Relaxed structures: Ia-3 Lu2O3(110) on F-43m ZnS(110)

1 cell of Lu2O3(110) on 4 of ZnS(110), with [1-1-1] along [1-1-1]; the film is strained by +4.9% and +4.9% in the plane and −3.6% along its normal. The learned potential PET-MAD placed the film on the substrate, for up to three pairs of terminations. DFT then relaxed up to 6 Å on each side of the interface, with the rest of the substrate held and the rest of the film rigid, and the same atoms of each slab alone.

The interface (40 Lu, 60 O, 40 S and 40 Zn atoms), relaxed in r2SCAN+rVV10:
180
Lattice="7.595 5.3705 0 -7.595 5.3705 0 0 0 50.4" pbc="T T F"
S -3.799 4.121 7.615
S -0.002 4.121 7.615
S 3.796 4.121 7.615
S -0.002 9.491 7.615
Zn -1.902 3.067 8.18
Zn 1.896 3.067 8.18
Zn -1.902 8.438 8.18
Zn 1.896 8.438 8.18
Zn -3.796 5.366 9.555
Zn 0.002 5.366 9.555
Zn 3.799 5.366 9.555
Zn 0.002 10.737 9.555
S -1.898 1.343 9.656
S 1.9 1.343 9.656
S -1.898 6.714 9.656
S 1.9 6.714 9.656
S -3.796 4.047 11.514
S 0.001 4.047 11.514
S 3.799 4.047 11.514
S 0.001 9.418 11.514
Zn -1.898 2.696 11.563
Zn 1.9 2.696 11.563
Zn -1.898 8.066 11.563
Zn 1.9 8.066 11.563
Zn 0 0 13.433
S -1.899 1.343 13.433
S 1.899 1.343 13.433
Zn -3.798 5.37 13.433
Zn 0 5.37 13.433
Zn 3.798 5.371 13.433
S -1.899 6.713 13.433
S 1.899 6.713 13.433
Zn -1.899 2.685 15.332
Zn 1.899 2.685 15.332
S -3.798 4.028 15.332
S 0 4.028 15.332
S 3.798 4.028 15.332
Zn -1.899 8.056 15.332
Zn 1.899 8.056 15.332
S 0 9.398 15.332
Zn 0 0 17.231
S -1.899 1.343 17.231
S 1.899 1.343 17.231
Zn -3.798 5.37 17.231
Zn 0 5.37 17.231
Zn 3.798 5.371 17.231
S -1.899 6.713 17.231
S 1.899 6.713 17.231
Zn -1.899 2.685 19.13
Zn 1.899 2.685 19.13
S -3.798 4.028 19.13
S 0 4.028 19.13
S 3.798 4.028 19.13
Zn -1.899 8.056 19.13
Zn 1.899 8.056 19.13
S 0 9.398 19.13
Zn 3.795 5.354 21.043
S -5.697 6.694 20.996
S -1.897 6.684 21.008
S 1.902 6.699 21.011
S 5.695 6.709 21.015
Zn -0.004 10.736 21.03
Zn -3.798 5.349 21.056
Zn 0.01 5.342 21.072
Zn 1.89 2.599 22.917
Zn -1.869 2.72 22.864
Zn -1.926 8.041 22.875
Zn 1.91 8.078 22.861
S -0.025 9.367 22.897
S -3.772 4.035 22.98
S 3.764 4.016 22.952
S 0.039 4.051 23.041
S -1.882 1.349 24.745
Zn 3.771 5.463 24.785
S -5.715 6.58 24.757
S -1.902 6.773 24.805
S 1.912 6.847 24.816
Zn -0.053 10.646 24.846
Zn 0.015 5.532 24.923
Zn -3.733 5.381 24.962
O 3.77 4.532 26.484
O -0.161 9.501 26.491
O -3.618 4.208 26.645
Lu -1.544 3.034 26.713
O -0.026 4.604 26.669
Lu 1.903 3.22 26.797
Lu 1.886 8.757 26.772
Lu -2.285 8.371 26.96
O 0.241 1.993 27.244
O -4.114 7.335 27.244
O 1.968 7.114 28.086
Lu -0.283 0.251 28.234
O -2.23 1.765 28.23
Lu -3.779 5.678 28.418
Lu 3.733 5.656 28.406
O -1.728 6.663 28.363
O -5.854 4.591 28.535
Lu 0.255 5.696 28.619
O 5.511 4.244 28.719
O 2.024 4.274 28.709
Lu 2.149 8.306 30.007
O -0.022 1.325 30.069
O -4.086 7.139 30.081
Lu -1.956 2.598 30.231
O -3.515 4.199 30.152
O -0.392 4.212 30.185
Lu -1.964 7.902 30.203
Lu 1.562 2.91 30.377
O 3.654 6.722 30.36
O 0.231 7.13 30.353
O 5.743 4.196 31.628
Lu -4.139 5.636 31.722
O 1.651 9.537 31.705
O 2.009 4.563 31.839
Lu -0.063 0.225 31.935
Lu -0.059 5.599 31.936
O -2.138 6.633 32.034
O 1.722 1.63 32.242
O -1.775 1.658 32.166
Lu 4.014 5.559 32.151
O -0.332 4.052 33.502
O -3.78 4.477 33.511
Lu -1.69 8.286 33.471
O 0.284 7.001 33.633
Lu 1.831 3.293 33.682
O 3.386 6.993 33.725
Lu 1.833 8.605 33.679
Lu -2.233 2.921 33.889
O 3.995 4.05 33.857
O -0.145 9.843 33.852
O 1.95 1.622 35.115
Lu -0.338 5.566 35.211
O -2.134 7.028 35.197
O -1.787 1.27 35.325
Lu -3.857 5.596 35.426
Lu 3.736 5.596 35.425
O 1.658 4.55 35.524
Lu 0.217 0.258 35.639
O -5.581 4.169 35.652
O -2.073 4.202 35.733
Lu 2.111 2.902 36.961
O 0.019 6.725 36.998
O 3.477 7.145 36.992
O 4.08 4.202 37.124
Lu -1.955 2.529 37.168
Lu -1.958 7.961 37.172
O -0.409 9.568 37.217
O 0.209 1.775 37.346
O -3.941 6.716 37.34
Lu 1.567 8.281 37.378
O -1.867 4.191 38.609
O 1.661 4.152 38.689
Lu 3.444 5.626 38.719
O -5.584 4.559 38.847
Lu -0.048 0.219 38.925
Lu -0.056 5.6 38.901
O 5.465 6.621 39.002
Lu -3.55 5.548 39.109
O -1.776 7.034 39.177
O 1.71 7.017 39.253
Lu -1.683 2.844 40.512
O 3.815 4.419 40.495
O 0.248 1.633 40.602
O -0.329 9.415 40.56
Lu 1.82 3.212 40.727
O -0.118 4.468 40.809
O -4.152 6.975 40.796
Lu 1.828 8.688 40.842
O -3.595 4.072 40.898
Lu -2.172 8.188 41.106
O -2.165 1.552 42.12
O 1.901 6.953 42.119
Lu 7.157 5.492 42.165
Lu 3.771 5.49 42.317
Lu -3.864 5.575 42.297
O -1.787 6.4 42.41
O -5.903 4.933 42.45
Lu 0.336 5.633 42.458
O 1.935 4.204 42.641
O 5.494 4.249 42.724

The strained slab of Ia-3 Lu2O3(110) alone (40 Lu and 60 O atoms), relaxed in r2SCAN+rVV10:
100
Lattice="7.595 5.3705 0 -7.595 5.3705 0 0 0 30.24" pbc="T T F"
O 3.689 4.497 7.082
O -0.264 9.173 7.205
O 0.197 1.767 7.279
Lu -1.562 3.031 7.257
Lu 1.884 3.273 7.401
O -3.607 3.927 7.37
O -0.115 4.462 7.446
Lu 1.831 8.749 7.399
O -4.192 7.194 7.527
Lu -2.337 8.426 7.537
Lu 7.277 5.587 8.634
O 1.937 7.054 8.577
O -2.127 1.675 8.747
Lu -3.772 5.625 8.848
Lu 3.711 5.632 8.903
O -1.786 6.663 8.874
O -5.873 4.58 9.05
Lu 0.197 5.671 9.163
O 2.016 4.226 9.28
O 5.425 4.22 9.269
O 0.011 1.302 10.518
Lu 2.154 8.287 10.538
O -4.103 7.112 10.559
Lu -1.955 2.573 10.737
O -3.523 4.176 10.673
O -0.408 4.19 10.745
Lu -1.983 7.878 10.723
Lu 1.567 2.877 10.925
O 3.652 6.721 10.876
O 0.219 7.13 10.887
O 5.749 4.179 12.138
Lu -4.133 5.619 12.232
O 1.657 9.521 12.216
O 2.015 4.546 12.349
Lu -0.057 0.208 12.445
Lu -0.054 5.582 12.446
O -2.132 6.615 12.544
O -1.769 1.641 12.677
Lu 4.02 5.542 12.661
O 1.728 1.613 12.752
O -0.327 4.035 14.012
O -3.774 4.46 14.021
Lu -1.685 8.269 13.981
O 0.29 6.984 14.143
Lu 1.837 3.276 14.193
O 3.392 6.976 14.235
Lu 1.839 8.588 14.19
Lu -2.227 2.904 14.399
O 4.001 4.033 14.367
O -0.139 9.826 14.363
O 1.956 1.605 15.625
Lu -0.332 5.548 15.721
O -2.128 7.011 15.708
O 5.814 6.623 15.835
Lu -3.851 5.579 15.936
Lu 3.742 5.579 15.935
O 1.664 4.533 16.034
Lu 0.223 0.241 16.149
O -5.576 4.152 16.162
O -2.067 4.185 16.244
Lu 2.116 2.885 17.472
O 0.025 6.708 17.508
O 3.482 7.128 17.502
O 4.086 4.185 17.635
Lu -1.95 2.512 17.679
Lu -1.952 7.944 17.682
O -0.403 9.551 17.727
O 0.215 1.758 17.856
O -3.935 6.699 17.851
Lu 1.573 8.264 17.888
O -1.861 4.173 19.119
O 1.667 4.135 19.2
Lu 3.45 5.609 19.229
Lu -0.042 0.202 19.435
O -5.578 4.542 19.357
Lu -0.05 5.583 19.412
O 5.471 6.604 19.512
Lu -3.544 5.531 19.619
O -1.771 7.017 19.687
O 1.716 7 19.763
Lu -1.678 2.827 21.023
O 3.82 4.402 21.005
O 0.254 1.616 21.112
O -0.324 9.398 21.07
Lu 1.826 3.195 21.237
O -0.112 4.451 21.319
O -4.146 6.958 21.306
O -3.589 4.055 21.408
Lu 1.834 8.671 21.352
Lu -2.166 8.171 21.616
O -2.159 1.534 22.631
O 1.907 6.936 22.629
Lu 7.162 5.474 22.675
Lu 3.777 5.473 22.827
Lu -3.859 5.558 22.807
O -1.782 6.383 22.92
O -5.898 4.916 22.96
Lu 0.341 5.616 22.969
O 1.941 4.187 23.152
O 5.5 4.232 23.235

The interface (40 Lu, 60 O, 40 S and 40 Zn atoms), relaxed in r2SCAN+rVV10:
180
Lattice="7.595 5.3705 0 -7.595 5.3705 0 0 0 50.4" pbc="T T F"
S -3.799 4.121 7.591
S -0.002 4.121 7.591
S 3.796 4.121 7.591
S -0.002 9.491 7.591
Zn -1.902 3.067 8.157
Zn 1.896 3.067 8.157
Zn -1.902 8.438 8.157
Zn 1.896 8.438 8.157
Zn -3.796 5.366 9.532
Zn 0.002 5.366 9.532
Zn 3.799 5.366 9.532
Zn 0.002 10.737 9.532
S -1.898 1.343 9.633
S 1.9 1.343 9.633
S -1.898 6.714 9.633
S 1.9 6.714 9.633
Zn -1.898 2.696 11.539
Zn 1.9 2.696 11.539
S -3.796 4.047 11.49
S 0.001 4.047 11.49
S 3.799 4.047 11.49
Zn -1.898 8.066 11.539
Zn 1.9 8.066 11.539
S 0.001 9.418 11.49
Zn 0 0 13.41
S -1.899 1.343 13.41
S 1.899 1.343 13.41
Zn -3.798 5.37 13.41
Zn 0 5.37 13.41
Zn 3.798 5.371 13.41
S -1.899 6.713 13.41
S 1.899 6.713 13.41
Zn -1.899 2.685 15.309
Zn 1.899 2.685 15.309
S -3.798 4.028 15.309
S 0 4.028 15.309
S 3.798 4.028 15.309
Zn -1.899 8.056 15.309
Zn 1.899 8.056 15.309
S 0 9.398 15.309
Zn 0 0 17.208
S -1.899 1.343 17.208
S 1.899 1.343 17.208
Zn -3.798 5.37 17.208
Zn 0 5.37 17.208
Zn 3.798 5.371 17.208
S -1.899 6.713 17.208
S 1.899 6.713 17.208
Zn -1.899 2.685 19.106
Zn 1.899 2.685 19.106
S -3.798 4.028 19.106
S 0 4.028 19.106
S 3.798 4.028 19.106
Zn -1.899 8.056 19.106
Zn 1.899 8.056 19.106
S 0 9.398 19.106
Zn -3.795 5.335 21.038
Zn -0.002 5.375 21.014
Zn 3.788 5.367 20.989
S -5.692 6.693 20.973
S -1.91 6.706 20.99
S 1.899 6.721 21.018
S 5.696 6.7 20.989
Zn 0.003 10.728 21.028
Zn 1.829 2.635 22.867
Zn -1.856 2.674 22.88
S 3.756 4.003 22.913
S 0.002 4.064 22.944
Zn -1.873 8.07 22.855
Zn 1.878 8.096 22.902
S -0.008 9.414 22.942
S -3.77 4.016 22.951
Zn 3.775 5.79 24.326
S -5.758 6.643 24.709
S -1.828 1.303 24.765
Zn -3.772 5.473 24.838
S -1.885 6.823 24.779
Zn -0.05 5.444 24.85
S 1.858 6.806 24.874
Zn 0.03 10.578 25.035
O -3.668 4.468 26.489
O -0.105 4.466 26.525
O 0.072 9.43 26.645
Lu 1.516 2.971 26.802
Lu -1.935 3.081 26.934
Lu -1.986 8.444 26.963
Lu 2.244 8.505 27.08
O -3.997 7.658 27.184
O -0.105 1.841 27.372
O 3.983 7.276 27.382
Lu -3.579 5.846 28.295
O 1.891 4.267 28.444
O 5.408 4.644 28.389
Lu -0.047 0.036 28.519
O -1.58 7.101 28.488
Lu 0.005 5.46 28.553
O 1.519 7.091 28.645
O -1.961 4.281 28.733
O -5.47 4.63 28.675
Lu 3.478 5.832 28.807
O 0.098 1.687 30.062
O -3.993 7.023 30.108
Lu -2.23 8.521 30.139
Lu 1.859 3.095 30.345
O 3.922 7.454 30.293
Lu 1.866 8.486 30.335
O -0.194 9.53 30.398
Lu -1.644 3.082 30.543
O 0.145 4.544 30.556
O 3.666 4.503 30.637
Lu 0.245 0.437 31.868
O 1.611 6.935 31.898
O -1.846 7.355 31.904
O -5.38 4.508 32.031
O -2.275 4.512 32.123
Lu -3.823 6.119 32.078
Lu 3.774 6.181 32.075
O 1.789 1.993 32.247
O -1.656 1.565 32.252
Lu -0.299 5.799 32.284
O 3.877 4.514 33.512
Lu 1.59 8.444 33.606
O -0.215 9.913 33.59
O 0.143 4.146 33.723
Lu -1.925 3.111 33.82
Lu -1.929 8.484 33.819
O 3.591 7.447 33.918
Lu 2.148 3.15 34.035
O -3.641 7.052 34.051
O -0.144 7.079 34.126
O -5.646 4.232 35.395
O -2.198 4.658 35.386
Lu 4.039 5.794 35.355
O -1.581 1.708 35.517
Lu -0.032 0.105 35.563
O 1.521 1.716 35.609
Lu -0.035 5.416 35.567
O 5.584 4.237 35.737
O 2.13 4.66 35.741
Lu -4.098 5.789 35.773
O 0.084 7.088 36.999
Lu -2.204 3.144 37.095
O 3.595 7.052 37.081
O -3.653 7.44 37.209
Lu 1.87 3.113 37.309
Lu 1.873 8.484 37.31
O -0.207 4.159 37.408
Lu -1.648 8.451 37.523
O 0.148 9.911 37.536
O -3.938 4.508 37.618
O 1.592 1.54 38.879
O -1.823 1.971 38.891
Lu 0.244 5.823 38.862
O 2.229 4.502 39.028
Lu 3.769 6.118 39.046
O 5.327 4.511 39.099
Lu -3.796 6.176 39.061
Lu -0.33 0.402 39.243
O -1.675 6.941 39.221
O 1.801 7.401 39.267
O -3.619 4.469 40.517
O -0.201 4.475 40.519
Lu 1.622 3.022 40.637
O 0.097 9.471 40.748
Lu -1.896 3.054 40.91
O -4.003 7.397 40.921
Lu -2.014 8.443 40.97
O 3.948 6.994 41.054
O -0.114 1.637 41.225
Lu 2.13 8.472 41.187
Lu -3.449 5.626 42.289
O -1.593 6.868 42.299
O 1.945 4.2 42.38
Lu -0.057 5.413 42.43
Lu -0.017 10.686 42.423
O 5.435 4.761 42.482
O -5.516 4.888 42.642
Lu 3.39 5.656 42.58
O 1.621 6.923 42.563
O -1.888 4.169 42.75

The strained slab of Ia-3 Lu2O3(110) alone (40 Lu and 60 O atoms), relaxed in r2SCAN+rVV10:
100
Lattice="7.595 5.3705 0 -7.595 5.3705 0 0 0 30.24" pbc="T T F"
O -3.667 4.438 7.086
O -0.13 4.454 7.158
Lu 1.459 3.045 7.335
O -3.997 7.647 7.414
O 0.123 9.116 7.369
Lu -1.971 3.201 7.48
Lu -1.912 8.473 7.495
Lu 2.254 8.568 7.636
O -0.089 1.734 7.678
O 3.987 7.156 7.684
Lu -3.6 5.864 8.694
O 5.412 4.604 8.864
O 1.91 4.224 8.961
Lu 7.572 5.362 8.952
O -1.633 7.078 8.98
Lu -0.003 5.467 9.052
O -5.456 4.635 9.206
O 1.578 7.052 9.164
O -1.988 4.278 9.275
Lu 3.489 5.846 9.263
O 0.103 1.68 10.508
O -4.007 7.042 10.577
Lu -2.24 8.509 10.64
O 3.941 7.438 10.754
Lu 1.857 8.473 10.835
Lu 1.864 3.089 10.852
O -0.193 9.517 10.888
Lu -1.634 3.07 11.042
O 0.147 4.528 11.059
O 3.68 4.506 11.12
Lu 0.244 0.423 12.352
O 1.611 6.921 12.382
O -1.847 7.341 12.389
O -5.381 4.494 12.515
O -2.275 4.498 12.608
Lu -3.824 6.105 12.562
Lu 3.773 6.167 12.559
O -1.657 1.551 12.736
O 1.788 1.979 12.731
Lu -0.299 5.785 12.768
O 3.877 4.5 13.996
Lu 1.59 8.43 14.09
O -0.215 9.899 14.074
O 0.143 4.132 14.207
Lu -1.925 3.097 14.305
Lu -1.929 8.47 14.303
O 3.591 7.434 14.402
Lu 2.148 3.136 14.519
O -3.641 7.038 14.535
O -0.144 7.066 14.61
Lu 4.038 5.78 15.839
O -5.646 4.218 15.879
O -2.199 4.644 15.87
Lu -0.033 0.091 16.048
O -1.582 1.695 16.001
O 1.52 1.703 16.093
Lu -0.035 5.402 16.051
O 5.584 4.223 16.221
O 2.129 4.646 16.226
Lu -4.099 5.775 16.257
O 0.084 7.074 17.483
Lu -2.204 3.13 17.579
O 3.595 7.038 17.566
O -3.653 7.426 17.694
Lu 1.87 3.099 17.793
Lu 1.872 8.47 17.795
O -0.208 4.145 17.892
Lu -1.649 8.437 18.007
O 0.148 9.897 18.02
O -3.939 4.494 18.102
Lu 0.243 5.809 19.346
O 1.592 1.526 19.363
O -1.823 1.957 19.376
O 2.229 4.488 19.513
Lu 3.769 6.104 19.53
Lu -3.797 6.162 19.545
O 5.327 4.497 19.583
Lu -0.33 0.388 19.727
O -1.676 6.927 19.705
O 1.8 7.387 19.752
O -3.619 4.455 21.001
O -0.201 4.461 21.004
Lu 1.622 3.008 21.122
O 0.097 9.457 21.233
Lu -1.896 3.04 21.394
O -4.003 7.384 21.405
O 3.947 6.98 21.538
Lu -2.014 8.429 21.454
O -0.114 1.623 21.709
Lu 2.129 8.458 21.671
Lu -3.45 5.612 22.773
O -1.593 6.854 22.783
O 1.945 4.186 22.864
Lu -0.058 5.399 22.914
Lu -0.017 10.672 22.907
O 5.435 4.747 22.966
O 1.621 6.91 23.047
O -5.517 4.874 23.126
Lu 3.389 5.642 23.064
O -1.889 4.155 23.234
